Relaxed point defects in LaSrInS3Se (Pnma)

Each is one defect in a periodic cell, named by the atoms that it adds and removes. Nearby atoms may have rearranged, and its site needn't be the most stable one. Unless it was free, the lattice is the bulk crystal's, which may come from another functional.

In in place of one S atom (In13La12S35Se12Sr12, charge +3), loosely relaxed in r2SCAN+rVV10:
84
Lattice="11.6512 0 0 0 12.1248 0 0 0 14.7246" pbc="T T T"
Se 1.662 3.102 0.193
Se 1.668 11.044 0.197
Se 1.669 7.072 0.262
Sr 7.334 1.013 1.185
S 4.964 7.074 1.438
S 4.987 2.827 1.536
Sr 7.097 5.045 1.501
Sr 7.101 9.102 1.501
S 4.993 11.322 1.539
In 10.949 3.073 1.655
In 11.037 7.076 1.724
In 10.955 11.074 1.661
La 2.749 1.012 2.026
La 3.162 5.051 2.362
La 3.169 9.1 2.369
S 8.659 2.999 2.904
S 8.739 7.076 2.889
S 8.661 11.15 2.902
S 0.052 1.012 3.067
S 0.171 5.017 3.071
S 0.186 9.13 3.074
In 5.523 0.995 3.896
S 5.971 5.033 4.319
S 5.956 9.113 4.316
S 3.06 2.903 4.445
S 3.063 11.254 4.446
S 2.903 7.072 4.472
La 9.124 1.013 4.984
La 8.987 5.052 5.008
La 8.982 9.102 5.012
In 5.208 7.071 5.62
Sr 1.319 1.014 5.9
Sr 1.297 5.045 5.885
S 10.792 7.076 5.945
Sr 1.296 9.103 5.887
S 10.83 3.041 5.959
In 5.075 3.329 6.021
In 5.072 10.811 6.03
S 10.829 11.107 5.961
Se 7.506 2.954 6.987
Se 7.504 11.204 6.978
Se 7.438 7.081 7.18
Se 4.234 1.011 7.491
Se 4.127 5.136 7.66
Se 4.121 9.009 7.667
S 0.906 1.012 8.775
Sr 10.396 3.034 8.835
S 0.866 5.05 8.772
Sr 10.374 7.075 8.822
S 0.865 9.098 8.775
Sr 10.397 11.113 8.836
In 6.505 1.012 9.036
In 6.463 5.127 9.138
In 6.46 9.017 9.144
La 2.658 3.044 9.766
La 2.585 7.072 9.834
La 2.655 11.103 9.768
S 8.768 1.008 10.2
S 8.75 5.063 10.234
S 8.749 9.084 10.236
S 5.647 3.045 10.355
S 5.646 11.104 10.352
S 5.605 7.072 10.504
S 11.502 3.052 11.648
S 11.504 11.096 11.649
S 11.481 7.077 11.673
S 2.959 1.011 11.868
S 2.919 5.037 11.897
S 2.918 9.107 11.897
La 8.546 3.046 12.325
La 8.547 11.1 12.328
La 8.502 7.072 12.401
In 0.656 1.012 12.937
In 0.629 5.074 13.051
In 0.63 9.075 13.053
S 6.72 1.01 13.166
Sr 4.587 3.026 13.265
S 6.704 5.028 13.346
Sr 4.548 7.072 13.29
S 6.706 9.118 13.346
Sr 4.587 11.119 13.266
Se 10.069 1.013 14.474
Se 9.989 5.048 14.519
Se 9.993 9.106 14.522

In in place of one S atom (In13La12S35Se12Sr12, charge -1), relaxed in r2SCAN+rVV10:
84
Lattice="11.6512 0 0 0 12.1248 0 0 0 14.7246" pbc="T T T"
Se 1.556 3.083 0.167
Se 1.602 7.085 0.219
Se 1.564 11.079 0.182
S 4.899 3.046 1.336
S 4.906 11.116 1.342
Sr 7.037 1.021 1.386
S 4.914 7.087 1.397
Sr 7.046 5.067 1.507
Sr 7.05 9.094 1.506
In 10.892 3.052 1.681
In 10.971 7.084 1.695
In 10.895 11.114 1.683
La 2.865 1.028 2.076
La 3.079 5.039 2.299
La 3.082 9.134 2.298
S 8.609 3.001 2.942
S 8.722 7.08 2.875
S 8.61 11.16 2.941
S 0.002 1.021 3.049
S 0.096 5.048 3.041
S 0.104 9.123 3.056
In 5.234 0.943 4.239
S 2.796 2.989 4.222
S 2.866 11.216 4.247
S 6.097 5.118 4.33
S 6.126 8.99 4.338
S 2.929 7.089 4.44
La 9.135 1.015 5.049
La 8.999 5.058 5.03
La 9.016 9.096 5.028
In 5.229 7.055 5.649
Sr 1.347 5.039 5.837
Sr 1.359 9.135 5.841
Sr 1.418 1.028 5.873
S 10.894 3.029 5.92
In 5.252 3.19 5.881
S 10.848 7.081 5.945
In 5.334 10.89 5.925
S 10.907 11.139 5.924
Se 7.73 3.031 7.223
Se 7.538 7.059 7.208
Se 7.766 11.073 7.255
Se 4.186 5.086 7.61
Se 4.194 9.046 7.618
Se 4.041 0.996 7.92
S 0.901 5.068 8.737
S 0.907 9.078 8.737
S 0.865 1.013 8.767
Sr 10.411 3.042 8.831
Sr 10.4 7.073 8.824
Sr 10.427 11.104 8.842
In 6.505 1.01 9.03
In 6.537 5.071 9.074
In 6.539 9.06 9.096
La 2.68 3.02 9.747
La 2.69 7.07 9.724
La 2.68 11.126 9.755
S 8.787 1.007 10.269
S 8.799 5.077 10.288
S 8.804 9.065 10.295
S 5.719 3.066 10.429
S 5.722 11.082 10.433
S 5.671 7.064 10.45
S 11.465 3.04 11.652
S 11.461 7.077 11.679
S 11.468 11.103 11.664
S 2.892 1.01 11.888
S 2.896 5.074 11.861
S 2.896 9.068 11.862
La 8.477 3.035 12.338
La 8.478 11.11 12.342
La 8.501 7.072 12.406
In 0.584 1.014 13.007
In 0.6 5.056 13.035
In 0.606 9.088 13.048
Sr 4.551 3.055 13.204
Sr 4.55 11.09 13.208
S 6.654 1.007 13.266
S 6.682 5.058 13.335
Sr 4.547 7.074 13.257
S 6.683 9.087 13.333
Se 9.923 1.016 14.479
Se 9.934 5.041 14.495
Se 9.937 9.112 14.51

In in place of one S atom (In13La12S35Se12Sr12, charge -3, atomic moments summing to 1 μB), relaxed in r2SCAN+rVV10:
84
Lattice="11.6512 0 0 0 12.1248 0 0 0 14.7246" pbc="T T T"
Se 1.702 7.072 0.241
Se 1.741 3.148 0.375
Se 1.741 10.994 0.367
S 5.011 3.037 1.436
S 4.983 7.068 1.373
S 5.01 11.099 1.432
Sr 7.122 1.003 1.476
Sr 7.13 5.057 1.487
Sr 7.131 9.078 1.487
In 11.045 3.056 1.726
In 11.017 7.068 1.675
In 11.042 11.078 1.72
La 3.146 1.005 2.307
La 3.163 5.056 2.363
La 3.163 9.081 2.361
S 8.745 3.027 2.903
S 8.728 7.066 2.908
S 8.743 11.106 2.906
S 0.191 1.004 3.065
S 0.158 5.079 3.108
S 0.157 9.054 3.108
S 6.036 1.009 4.285
S 6.019 5.058 4.294
S 6.017 9.083 4.286
S 2.907 3.02 4.451
S 2.906 7.066 4.474
S 2.906 11.116 4.451
La 8.967 1.003 5.032
La 8.989 5.047 5.018
La 8.989 9.085 5.02
In 5.206 3.026 5.667
In 5.206 7.074 5.654
In 5.208 11.116 5.659
Sr 1.276 1.006 5.872
Sr 1.284 5.044 5.883
Sr 1.281 9.089 5.876
S 10.802 3.026 5.959
S 10.798 7.063 5.974
S 10.802 11.108 5.96
Se 7.555 3.048 7.087
Se 7.527 7.087 7.095
Se 7.548 11.085 7.097
Se 4.127 1.001 7.505
Se 4.139 5.083 7.525
Se 4.143 9.042 7.515
S 0.816 5.088 8.745
S 0.818 9.059 8.736
S 0.88 1.014 8.775
Sr 10.33 7.074 8.838
Sr 10.373 3.033 8.856
Sr 10.375 11.116 8.856
In 6.453 1.001 9.039
In 6.449 5.045 9.045
In 6.456 9.077 9.035
La 2.75 3.108 9.482
La 2.743 11.033 9.488
La 2.623 7.074 9.742
S 8.745 1.012 10.262
S 8.721 5.069 10.253
S 8.723 9.08 10.25
S 5.579 3.037 10.395
S 5.56 7.07 10.369
S 5.586 11.085 10.382
S 11.295 3.138 11.688
S 11.477 7.084 11.674
S 11.303 11.023 11.678
In 2.884 1.003 11.837
S 2.908 5.05 11.8
S 2.915 9.104 11.793
La 8.5 3.039 12.377
La 8.581 7.073 12.392
La 8.51 11.104 12.379
In 0.642 5.051 13.037
In 0.65 9.119 13.046
In 0.475 1.022 13.102
Sr 4.534 7.077 13.206
S 6.67 1.006 13.304
Sr 4.612 3.164 13.303
S 6.726 5.109 13.324
S 6.73 9.035 13.323
Sr 4.622 10.978 13.296
Se 9.967 5.069 14.545
Se 9.964 9.085 14.546
Se 9.911 1.017 14.586

In in place of one S atom (In13La12S35Se12Sr12, charge +2, atomic moments summing to 0.6 μB), loosely relaxed in r2SCAN+rVV10:
84
Lattice="11.6512 0 0 0 12.1248 0 0 0 14.7246" pbc="T T T"
Se 1.681 3.025 0.215
Se 1.653 7.062 0.244
Se 1.642 11.078 0.216
Sr 7.243 0.914 1.246
S 4.996 2.952 1.41
S 4.948 7.045 1.42
S 4.965 11.189 1.437
Sr 7.131 5.089 1.464
Sr 7.078 9.082 1.485
In 10.998 3.025 1.64
In 11.021 7.08 1.705
In 10.972 11.066 1.672
La 2.932 0.958 2.186
La 3.086 5.045 2.327
La 3.167 9.087 2.342
S 8.668 2.987 2.854
S 8.743 7.093 2.88
S 8.684 11.105 2.89
S 0.083 0.98 3.064
S 0.126 5.021 3.05
S 0.193 9.105 3.067
In 5.821 2.225 3.875
S 6.069 4.977 4.3
S 5.967 9.039 4.293
S 2.957 2.963 4.355
S 2.916 7.052 4.462
S 2.999 11.168 4.483
La 9.124 1.006 4.95
La 8.995 5.049 4.992
La 8.962 9.098 5.012
In 5.203 7.009 5.621
Sr 1.328 1.008 5.889
S 10.838 3.024 5.933
Sr 1.298 5.035 5.861
S 10.786 7.069 5.944
Sr 1.288 9.084 5.882
In 5.061 10.834 5.879
S 10.8 11.094 5.971
In 5.019 3.172 6.368
Se 7.42 11.333 6.887
Se 7.618 3.082 7.188
Se 7.45 7.12 7.16
Se 4.133 9.053 7.647
Se 4.103 0.946 7.69
Se 4.117 5.224 7.67
S 0.86 0.992 8.772
Sr 10.385 3.019 8.829
S 0.859 5.034 8.756
Sr 10.371 7.058 8.819
S 0.854 9.077 8.769
Sr 10.388 11.101 8.839
In 6.505 0.984 9.066
In 6.531 5.078 9.124
In 6.42 8.971 9.146
La 2.624 3.011 9.779
La 2.581 7.06 9.823
La 2.641 11.092 9.763
S 8.771 0.992 10.229
S 8.732 9.077 10.212
S 8.79 5.051 10.279
S 5.626 3.039 10.35
S 5.676 11.068 10.378
S 5.625 7.019 10.499
S 11.512 3.02 11.658
S 11.497 7.069 11.661
S 11.497 11.09 11.658
S 2.941 0.985 11.864
S 2.914 5.035 11.893
S 2.915 9.083 11.892
La 8.528 11.091 12.336
La 8.565 3.02 12.364
La 8.517 7.063 12.39
In 0.653 0.99 12.997
In 0.631 5.052 13.045
In 0.627 9.075 13.056
S 6.704 0.996 13.192
Sr 4.59 3.016 13.203
Sr 4.575 11.092 13.248
S 6.715 5.017 13.322
Sr 4.558 7.057 13.281
S 6.711 9.089 13.325
Se 10.021 1.005 14.479
Se 9.998 5.03 14.498
Se 9.984 9.088 14.508

In in place of one S atom (In13La12S35Se12Sr12, charge -2, atomic moments summing to 0.4 μB), loosely relaxed in r2SCAN+rVV10:
84
Lattice="11.6512 0 0 0 12.1248 0 0 0 14.7246" pbc="T T T"
Se 1.678 7.074 0.236
Se 1.727 3.161 0.366
Se 1.726 10.983 0.359
S 5.002 3.041 1.436
S 4.977 7.07 1.371
S 4.997 11.102 1.434
Sr 7.113 1.007 1.476
Sr 7.129 5.059 1.488
Sr 7.127 9.084 1.485
In 11.042 3.056 1.729
In 11.017 7.07 1.69
In 11.036 11.078 1.72
La 3.13 1.01 2.287
La 3.16 5.058 2.36
La 3.158 9.081 2.356
S 8.743 3.03 2.906
S 8.731 7.071 2.906
S 8.74 11.111 2.906
S 0.187 1.003 3.067
S 0.15 5.079 3.11
S 0.145 9.058 3.114
S 6.037 1.008 4.296
S 6.024 5.064 4.294
S 6.017 9.085 4.287
S 2.912 3.02 4.45
S 2.911 11.121 4.45
S 2.907 7.068 4.472
La 8.977 1.007 5.022
La 8.982 5.05 5.03
La 8.988 9.085 5.022
In 5.205 11.111 5.64
In 5.206 3.036 5.652
In 5.199 7.075 5.658
Sr 1.278 1.01 5.864
Sr 1.282 5.047 5.879
Sr 1.28 9.088 5.872
S 10.794 3.027 5.959
S 10.79 7.064 5.973
S 10.792 11.112 5.96
Se 7.527 3.026 7.115
Se 7.518 7.096 7.103
Se 7.508 11.103 7.123
Se 4.181 0.996 7.516
Se 4.15 5.066 7.518
Se 4.156 9.055 7.509
S 0.823 5.083 8.744
S 0.823 9.056 8.735
S 0.89 1.009 8.759
Sr 10.332 7.071 8.84
Sr 10.373 3.034 8.858
Sr 10.374 11.108 8.857
In 6.455 5.047 9.045
In 6.461 9.073 9.038
In 6.453 1 9.058
La 2.743 3.103 9.488
La 2.734 11.028 9.492
La 2.629 7.07 9.737
S 8.725 1.005 10.247
S 8.723 5.067 10.255
S 8.722 9.078 10.254
S 5.595 3.025 10.391
S 5.562 7.07 10.369
S 5.602 11.093 10.378
S 11.309 3.136 11.679
S 11.486 7.085 11.671
S 11.315 11.031 11.671
In 2.881 0.999 11.837
S 2.905 5.04 11.803
S 2.914 9.099 11.792
La 8.51 3.043 12.387
La 8.578 7.069 12.389
La 8.522 11.095 12.395
In 0.642 5.051 13.028
In 0.649 9.122 13.036
In 0.486 1.027 13.119
Sr 4.534 7.072 13.205
S 6.683 1.003 13.299
Sr 4.617 3.152 13.301
S 6.73 5.103 13.326
S 6.733 9.031 13.322
Sr 4.628 10.978 13.292
Se 9.989 5.075 14.545
Se 9.978 9.085 14.545
Se 9.916 1.026 14.59

In in place of one Se atom (In13La12S36Se11Sr12, charge +1), relaxed in r2SCAN+rVV10:
84
Lattice="11.6512 0 0 0 12.1248 0 0 0 14.7246" pbc="T T T"
Se 1.636 3.052 0.238
Se 1.59 11.131 0.209
Se 1.594 7.058 0.255
S 4.953 3.039 1.434
S 4.925 7.07 1.385
Sr 7.068 9.105 1.446
S 4.912 11.13 1.376
Sr 7.08 1.022 1.458
Sr 7.095 5.066 1.485
In 10.965 3.057 1.683
In 11 7.048 1.745
In 10.974 11.117 1.705
La 3.053 1.028 2.226
La 3.045 9.064 2.228
La 3.094 5.046 2.311
S 8.702 3.031 2.885
S 8.712 7.09 2.855
S 8.696 11.129 2.867
S 0.113 1.036 3.029
S 0.134 5.028 3.102
S 0.114 9.092 3.064
S 2.715 11.093 4.247
S 6.065 1.07 4.33
S 6.055 5.171 4.271
S 6.036 9.08 4.253
S 2.956 2.99 4.433
S 2.864 7.056 4.364
La 9.004 1.008 5.013
La 9.079 5.063 4.966
La 9.019 9.107 4.971
In 4.994 11.077 5.25
In 5.296 3.173 5.528
In 5.134 7.11 5.614
Sr 1.279 1.007 5.779
S 10.865 3.023 5.942
Sr 1.361 5.041 5.911
Sr 1.313 9.071 5.897
S 10.83 11.127 5.934
S 10.82 7.076 5.966
Se 7.662 3.159 7.042
Se 7.676 10.913 7.134
Se 7.471 6.997 7.168
Se 4.173 4.615 7.541
Se 4.044 8.596 7.508
In 5.175 11.994 7.797
S 1.108 1.078 8.656
Sr 10.437 3.073 8.826
S 0.889 5.119 8.799
Sr 10.313 7.102 8.835
S 0.796 9.107 8.789
Sr 10.328 11.156 8.803
In 6.457 5.186 9.014
In 6.461 8.954 8.962
In 6.68 1.638 9.111
La 2.619 7.119 9.803
La 2.657 3.13 9.871
La 2.387 11.068 9.998
S 5.259 10.875 10.164
S 8.81 1.074 10.294
S 8.742 5.064 10.253
S 8.695 9.15 10.273
S 5.596 7.069 10.441
S 5.648 3.316 10.578
S 11.516 3.062 11.659
S 11.439 7.103 11.673
S 11.488 11.174 11.664
S 2.916 1.067 11.929
S 2.895 5.101 11.943
S 2.831 9.059 12.003
La 8.521 3.092 12.408
La 8.502 7.112 12.364
La 8.571 11.146 12.423
In 0.595 5.097 13.049
In 0.623 1.071 13.103
In 0.56 9.093 13.102
Sr 4.572 11.134 13.202
S 6.689 1.017 13.259
Sr 4.565 3.079 13.318
Sr 4.583 7.096 13.262
S 6.688 9.16 13.275
S 6.718 5.109 13.361
Se 9.952 1.057 14.485
Se 9.982 5.063 14.512
Se 9.937 9.142 14.494

In in place of one Se atom (In13La12S36Se11Sr12, charge +3), loosely relaxed in r2SCAN+rVV10:
84
Lattice="11.6512 0 0 0 12.1248 0 0 0 14.7246" pbc="T T T"
Se 1.65 3.054 0.234
Se 1.644 7.072 0.247
Se 1.651 11.088 0.235
Sr 7.085 1.012 1.434
S 4.952 3.041 1.407
Sr 7.108 5.061 1.408
S 4.939 7.075 1.377
Sr 7.109 9.084 1.412
S 4.958 11.102 1.41
In 11 3.053 1.698
In 11.047 7.071 1.726
In 10.999 11.1 1.698
La 3.131 1.004 2.304
La 3.109 5.067 2.306
La 3.109 9.081 2.304
S 8.751 7.071 2.817
S 8.698 3.028 2.861
S 8.697 11.124 2.86
S 0.166 1.012 3.012
S 0.151 5.039 3.091
S 0.143 9.107 3.092
S 6.068 5.22 4.21
S 6.077 8.939 4.22
S 5.907 1.008 4.3
S 2.892 3.023 4.482
S 2.882 7.077 4.457
S 2.891 11.125 4.486
La 8.995 5.085 4.935
La 9.005 9.06 4.926
La 8.887 1.013 4.986
In 5.236 3.27 5.367
In 5.232 10.884 5.381
Sr 1.127 1.011 5.755
In 5.084 7.078 5.755
Sr 1.255 5.053 5.893
Sr 1.255 9.097 5.894
S 10.677 3.033 5.971
S 10.762 7.072 5.959
S 10.673 11.113 5.973
Se 7.443 7.081 7.122
Se 7.297 2.893 7.172
Se 7.287 11.299 7.203
In 4.671 1.037 7.488
Se 4.134 4.99 7.51
Se 4.132 9.166 7.516
S 1.032 1.008 8.647
Sr 10.394 3.053 8.836
S 0.82 5.092 8.777
Sr 10.295 7.071 8.842
S 0.822 9.048 8.779
Sr 10.396 11.087 8.837
In 6.438 5.056 8.997
In 6.433 9.084 9.007
In 6.827 0.991 9.539
La 2.655 7.068 9.725
La 2.489 3.104 9.908
La 2.493 11.038 9.909
S 5.456 2.946 10.246
S 8.685 4.978 10.232
S 8.684 9.162 10.234
S 5.45 11.177 10.272
S 9.049 1.006 10.431
S 5.606 7.068 10.359
S 11.566 3.031 11.664
S 11.484 7.071 11.674
S 11.569 11.109 11.664
S 2.924 1.009 11.905
S 2.944 5.097 11.894
S 2.94 9.042 11.894
La 8.532 7.073 12.344
La 8.675 3.068 12.52
La 8.676 11.074 12.524
In 0.687 1.007 13.126
In 0.659 5.076 13.077
In 0.658 9.062 13.079
S 6.765 1.009 13.224
Sr 4.6 3.029 13.237
S 6.73 5.025 13.245
Sr 4.614 7.072 13.235
S 6.73 9.119 13.249
Sr 4.595 11.112 13.244
Se 10.019 1.009 14.519
Se 10.003 5.062 14.506
Se 10.004 9.081 14.509

In in place of one Se atom (In13La12S36Se11Sr12, charge -1), relaxed in r2SCAN+rVV10:
84
Lattice="11.6512 0 0 0 12.1248 0 0 0 14.7246" pbc="T T T"
Se 1.64 3.041 0.17
Se 1.624 7.069 0.226
Se 1.64 11.103 0.169
S 4.95 3.049 1.398
S 4.933 7.073 1.409
S 4.951 11.094 1.399
Sr 7.118 1.009 1.45
Sr 7.066 5.056 1.535
Sr 7.068 9.088 1.534
In 10.965 3.069 1.654
In 10.979 7.073 1.698
In 10.964 11.074 1.655
La 3.116 1.008 2.259
La 3.078 5.065 2.296
La 3.078 9.081 2.295
S 0.142 1.008 2.893
S 8.714 3.03 2.888
S 8.7 7.073 2.899
S 8.714 11.114 2.889
S 0.128 5.064 3.043
S 0.134 9.078 3.043
S 6.055 1.007 4.197
S 2.758 3.056 4.258
S 2.762 11.088 4.261
S 5.938 5.049 4.365
S 5.941 9.09 4.362
S 2.875 7.071 4.467
La 8.947 5.04 5.046
La 8.944 9.103 5.049
La 8.827 1.008 5.071
Sr 1.188 1.009 5.615
In 5.074 3.023 5.591
In 5.076 11.115 5.591
In 5.119 7.07 5.754
S 10.778 3.003 5.925
Sr 1.288 5.029 5.884
Sr 1.288 9.113 5.884
S 10.78 11.138 5.923
S 10.79 7.071 5.963
Se 7.498 7.073 7.123
Se 7.588 3.141 7.181
Se 7.589 11.011 7.178
In 4.376 1.005 7.367
Se 4.095 5.172 7.719
Se 4.095 8.965 7.712
S 1.386 1.012 8.497
Sr 10.403 3.019 8.807
S 0.865 5.044 8.785
Sr 10.385 7.075 8.845
S 0.866 9.107 8.786
Sr 10.407 11.131 8.806
In 6.512 5.054 9.004
In 6.513 9.094 9
In 6.357 1.013 9.344
La 2.682 7.075 9.732
La 2.766 3.136 9.808
La 2.773 11.013 9.803
S 8.752 1.011 10.237
S 8.803 5.04 10.255
S 8.802 9.11 10.253
S 5.752 7.077 10.436
S 5.715 3.181 10.586
S 5.714 10.967 10.582
S 11.539 3 11.604
S 11.536 11.151 11.604
S 11.475 7.076 11.682
S 2.964 1.01 11.84
S 2.926 5.092 11.907
S 2.926 9.059 11.907
La 8.497 7.075 12.346
La 8.497 3.043 12.359
La 8.499 11.108 12.359
In 0.659 1.011 13.039
In 0.625 5.04 13.029
In 0.626 9.112 13.028
S 6.677 1.012 13.294
Sr 4.553 3.05 13.286
Sr 4.607 7.076 13.252
Sr 4.554 11.1 13.286
S 6.724 5.066 13.382
S 6.727 9.084 13.382
Se 9.957 1.01 14.42
Se 9.984 5.032 14.472
Se 9.987 9.116 14.472

In in place of one Se atom (In13La12S36Se11Sr12, charge -3), loosely relaxed in r2SCAN+rVV10:
84
Lattice="11.6512 0 0 0 12.1248 0 0 0 14.7246" pbc="T T T"
Se 1.642 3.031 0.199
Se 1.646 7.066 0.213
Se 1.642 11.11 0.197
Sr 7.131 1.008 1.435
S 4.95 3.028 1.371
S 4.936 7.073 1.387
S 4.95 11.116 1.369
Sr 7.057 5.053 1.541
Sr 7.056 9.091 1.542
In 11.006 3.061 1.677
In 10.981 7.071 1.671
In 11.01 11.088 1.682
La 3.1 1.008 2.301
La 3.118 5.042 2.334
La 3.122 9.104 2.339
S 8.745 3.044 2.85
S 8.709 7.075 2.878
S 8.746 11.098 2.85
S 0.132 1.012 2.993
S 0.161 5.082 3.038
S 0.167 9.061 3.035
S 6.222 1.01 4.179
S 2.806 3.027 4.286
S 2.808 11.118 4.291
S 5.945 5.015 4.364
S 5.942 9.13 4.362
S 2.893 7.069 4.453
La 8.968 1.008 4.996
La 8.99 5.046 5.027
La 8.989 9.099 5.034
In 5.201 2.918 5.695
In 5.155 7.073 5.727
In 5.198 11.229 5.698
Sr 1.297 1.012 5.816
S 10.85 3.008 5.887
Sr 1.327 5.026 5.883
S 10.825 7.072 5.948
Sr 1.327 9.115 5.882
S 10.853 11.134 5.889
Se 7.753 3.323 7.148
Se 7.495 7.075 7.117
Se 7.752 10.831 7.149
In 4.3 1.013 7.551
Se 4.046 5.169 7.693
Se 4.046 8.965 7.681
S 0.844 1.01 8.723
Sr 10.361 3.043 8.796
S 0.822 5.058 8.771
Sr 10.325 7.075 8.822
S 0.823 9.092 8.77
Sr 10.361 11.104 8.796
In 6.459 5.027 9
In 6.459 9.119 8.997
In 6.528 1.012 9.121
La 2.652 3.033 9.732
La 2.674 7.074 9.703
La 2.658 11.114 9.727
S 8.807 1.009 10.3
S 8.759 5.062 10.295
S 8.756 9.087 10.295
S 5.719 7.076 10.42
S 5.658 3.139 10.514
S 5.646 11.005 10.506
S 11.482 3.039 11.644
S 11.482 11.113 11.646
S 11.453 7.073 11.67
S 2.897 1.01 11.87
S 2.901 5.057 11.864
S 2.897 9.09 11.865
La 8.476 3.045 12.342
La 8.486 11.104 12.348
La 8.49 7.074 12.368
In 0.608 1.013 13.02
In 0.621 5.057 13.028
In 0.621 9.091 13.026
Sr 4.548 3.044 13.234
Sr 4.566 7.076 13.221
Sr 4.548 11.103 13.232
S 6.67 1.009 13.292
S 6.698 5.07 13.388
S 6.703 9.082 13.388
Se 9.952 1.01 14.446
Se 9.977 5.05 14.484
Se 9.983 9.097 14.486

In in place of one Se atom (In13La12S36Se11Sr12, charge +2, atomic moments summing to 0.6 μB), relaxed in r2SCAN+rVV10:
84
Lattice="11.6512 0 0 0 12.1248 0 0 0 14.7246" pbc="T T T"
Se 1.635 3.021 0.215
Se 1.629 7.071 0.248
Se 1.638 11.12 0.216
S 4.926 7.071 1.34
Sr 7.09 1.008 1.404
S 4.954 3.024 1.405
Sr 7.09 5.067 1.443
Sr 7.095 9.075 1.44
S 4.958 11.116 1.406
In 10.993 3.047 1.697
In 11.042 7.075 1.738
In 10.993 11.101 1.695
La 3.111 1.008 2.294
La 3.12 5.07 2.312
La 3.119 9.075 2.314
S 8.697 3.029 2.836
S 8.743 7.07 2.829
S 8.699 11.117 2.837
S 0.146 1.009 3.018
S 0.162 5.035 3.067
S 0.161 9.113 3.07
S 5.992 5.161 4.216
S 5.999 8.959 4.203
S 6.015 1.003 4.255
S 2.872 3.025 4.428
S 2.851 7.073 4.435
S 2.886 11.125 4.442
La 8.979 5.052 4.949
La 8.98 9.092 4.947
La 8.95 1.012 4.958
In 5.187 3.178 5.432
In 5.209 10.946 5.414
In 5.073 7.069 5.709
Sr 1.209 1.011 5.775
S 10.755 3.028 5.943
Sr 1.258 5.051 5.881
S 10.756 7.074 5.941
Sr 1.26 9.098 5.882
S 10.752 11.117 5.944
Se 7.455 11.095 7.045
Se 7.478 3.068 7.056
Se 7.449 7.077 7.101
Se 4.131 5.023 7.515
Se 4.136 9.144 7.51
In 5.502 1.042 7.622
S 1.029 1.01 8.654
Sr 10.349 3.014 8.811
S 0.813 5.083 8.768
Sr 10.309 7.076 8.826
S 0.816 9.066 8.77
Sr 10.349 11.13 8.812
In 6.484 5.096 8.943
In 6.483 9.049 8.941
La 2.665 7.074 9.681
La 2.522 3.11 9.857
La 2.528 11.04 9.858
S 8.713 5.001 10.231
S 8.711 9.146 10.228
S 5.632 7.074 10.343
In 6.381 1.004 10.371
S 8.867 1.008 10.398
S 5.402 3.266 10.432
S 5.398 10.871 10.435
S 11.565 3.022 11.641
S 11.569 11.121 11.639
S 11.417 7.074 11.661
S 2.958 1.012 11.869
S 2.875 5.126 11.887
S 2.872 9.021 11.889
La 8.504 7.075 12.335
La 8.687 3.092 12.474
La 8.691 11.054 12.476
In 0.678 1.007 13.093
S 6.663 1.01 13.098
In 0.62 5.095 13.054
In 0.621 9.045 13.058
Sr 4.612 7.075 13.195
Sr 4.508 3.099 13.28
S 6.736 5.03 13.295
S 6.736 9.121 13.295
Sr 4.507 11.049 13.28
Se 9.957 1.009 14.487
Se 10.002 5.046 14.503
Se 10.002 9.098 14.505

In in place of one Se atom (In13La12S36Se11Sr12, charge -2, atomic moments summing to 0.5 μB), loosely relaxed in r2SCAN+rVV10:
84
Lattice="11.6512 0 0 0 12.1248 0 0 0 14.7246" pbc="T T T"
Se 1.639 3.033 0.194
Se 1.633 7.066 0.213
Se 1.639 11.11 0.192
Sr 7.118 1.009 1.446
S 4.947 3.035 1.388
S 4.933 7.073 1.387
S 4.947 11.108 1.387
Sr 7.062 5.055 1.534
Sr 7.063 9.09 1.534
In 10.992 3.06 1.673
In 10.977 7.072 1.683
In 10.994 11.087 1.676
La 3.094 1.009 2.277
La 3.102 5.053 2.315
La 3.101 9.092 2.315
S 8.731 3.04 2.866
S 8.703 7.074 2.885
S 8.732 11.103 2.866
S 0.122 1.01 2.981
S 0.149 5.075 3.038
S 0.155 9.069 3.037
S 6.155 1.007 4.198
S 2.794 3.04 4.276
S 2.796 11.105 4.279
S 5.941 5.034 4.358
S 5.942 9.107 4.355
S 2.889 7.07 4.457
La 8.928 1.009 5.019
La 8.977 5.047 5.036
La 8.975 9.095 5.039
In 5.154 2.98 5.634
In 5.152 11.159 5.635
In 5.139 7.072 5.744
Sr 1.269 1.011 5.753
S 10.826 3.01 5.9
Sr 1.312 5.029 5.881
Sr 1.312 9.112 5.88
S 10.828 11.131 5.9
S 10.813 7.071 5.961
Se 7.496 7.075 7.119
Se 7.684 10.904 7.15
Se 7.684 3.25 7.153
In 4.407 1.008 7.45
Se 4.067 5.168 7.698
Se 4.067 8.966 7.688
S 0.99 1.012 8.666
Sr 10.378 3.029 8.797
S 0.84 5.054 8.776
Sr 10.347 7.076 8.835
S 0.843 9.097 8.777
Sr 10.38 11.119 8.796
In 6.481 5.036 9.004
In 6.483 9.113 9
In 6.468 1.013 9.247
La 2.678 7.074 9.712
La 2.695 11.081 9.749
La 2.69 3.07 9.754
S 8.793 1.009 10.282
S 8.773 5.049 10.278
S 8.772 9.102 10.279
S 5.73 7.077 10.42
S 5.671 3.158 10.544
S 5.661 10.988 10.536
S 11.507 3.027 11.632
S 11.506 11.123 11.633
S 11.464 7.074 11.67
S 2.925 1.01 11.857
S 2.906 5.064 11.873
S 2.902 9.085 11.873
La 8.491 3.045 12.359
La 8.493 7.074 12.356
La 8.499 11.106 12.363
In 0.627 1.012 13.024
In 0.621 5.054 13.028
In 0.621 9.094 13.028
Sr 4.576 7.076 13.225
S 6.674 1.01 13.294
Sr 4.549 3.046 13.259
Sr 4.55 11.101 13.257
S 6.708 5.07 13.381
S 6.712 9.082 13.382
Se 9.958 1.011 14.442
Se 9.98 5.045 14.481
Se 9.984 9.1 14.483
